Relaxed crystal structures

Ni15ZnGe4 (P4/mmm), relaxed in r2SCAN:
{"group": "P4/mmm", "cell": {"a": 3.533, "c": 17.677}, "sites": [["Ni", "1a", 0, 0, 0], ["Ni", "2e", 0, 0.5, 0.5], ["Ni", "2g", 0, 0, 0.2013], ["Ni", "2g", 0, 0, 0.4003], ["Ni", "4i", 0, 0.5, 0.1005], ["Ni", "4i", 0, 0.5, 0.3001], ["Zn", "1c", 0.5, 0.5, 0], ["Ge", "2h", 0.5, 0.5, 0.1982], ["Ge", "2h", 0.5, 0.5, 0.3998]]}

CeNiZn4 (P-6m2), relaxed in r2SCAN:
{"group": "P-6m2", "cell": {"a": 5.211, "c": 4.197}, "sites": [["Ce", "1a", 0, 0, 0], ["Ni", "1c", "1/3", "2/3", 0], ["Zn", "1e", "2/3", "1/3", 0], ["Zn", "3k", 0.4961, 0.5039, 0.5]]}

CeNi3Zn2 (P6/mmm), relaxed in r2SCAN:
{"group": "P6/mmm", "cell": {"a": 5.182, "c": 3.839}, "sites": [["Ce", "1a", 0, 0, 0], ["Ni", "3g", 0.5, 0, 0.5], ["Zn", "2c", "1/3", "2/3", 0]]}
